Relaxed surfaces of Ca5Y3Se8 (R-3m)

Miller indices refer to the conventional cell with roughly a = 8.3 Å, c = 20.5 Å. A slab's termination, or an adsorbate's site, needn't be the most stable one. Unless it was free, the lattice is the bulk crystal's, which may come from another functional.

A (01-12) slab (10 Ca, 16 Se and 6 Y atoms), relaxed in r2SCAN+rVV10 with the first 16 atoms held:
32
Lattice="8.2138 0 0 0 8.2568 0 0 0 24.0686" pbc="T T F"
Ca 0 0.086 10.576
Y 4.107 0.086 10.576
Se 2.067 2.135 10.556
Se 6.147 2.135 10.556
Ca 0 4.214 10.576
Ca 4.107 4.214 10.576
Se 2.067 6.293 10.595
Se 6.147 6.293 10.595
Se 0 0.079 13.487
Se 4.107 0.087 13.473
Ca 2.053 2.171 13.487
Ca 6.16 2.171 13.487
Se 0 4.256 13.502
Se 4.107 4.263 13.488
Y 2.053 6.3 13.487
Y 6.16 6.3 13.487
Se 4.107 0.099 7.541
Se 0 4.129 7.531
Se 0 0.118 7.551
Se 4.107 4.144 7.55
Y 2.075 2.113 7.835
Y 6.139 2.113 7.835
Ca 2.054 6.262 7.755
Ca 6.159 6.262 7.755
Y 0 4.27 16.21
Ca 0 0.132 16.341
Ca 4.107 0.12 16.289
Ca 4.107 4.243 16.342
Se 2.019 2.223 16.511
Se 6.195 2.223 16.511
Se 2.029 6.29 16.471
Se 6.185 6.29 16.471
